Relaxed structures: RbZnF3

Shear strain was applied to RbZnF3 between [110] and [001]. The strain is the decrease of the right angle between them, in hundredths of a radian. Indices refer to the conventional cell of the ordered crystal (Pm-3m). Only the atoms relaxed in the strained cells.

RbZnF3 (Pm-3m), +0.75% shear strain between [110] and [001], relaxed in PBEsol (VASP):
{"group": "C2/m", "cell": {"a": 5.813, "b": 5.813, "c": 4.111, "beta": 90.43}, "sites": [["F", "2b", 0, 0.5, 0], ["F", "4f", 0.25, 0.25, 0.5], ["Rb", "2a", 0, 0, 0], ["Zn", "2d", 0, 0.5, 0.5]]}

RbZnF3 (Pm-3m), +1.5% shear strain between [110] and [001], relaxed in PBEsol (VASP):
{"group": "C2/m", "cell": {"a": 5.814, "b": 5.813, "c": 4.111, "beta": 90.86}, "sites": [["F", "2b", 0, 0.5, 0], ["F", "4f", 0.25, 0.25, 0.5], ["Rb", "2a", 0, 0, 0], ["Zn", "2d", 0, 0.5, 0.5]]}

RbZnF3 (Pm-3m), +2.25% shear strain between [110] and [001], relaxed in PBEsol (VASP):
{"group": "C2/m", "cell": {"a": 5.814, "b": 5.813, "c": 4.111, "beta": 91.29}, "sites": [["F", "2b", 0, 0.5, 0], ["F", "4f", 0.25, 0.25, 0.5], ["Rb", "2a", 0, 0, 0], ["Zn", "2d", 0, 0.5, 0.5]]}
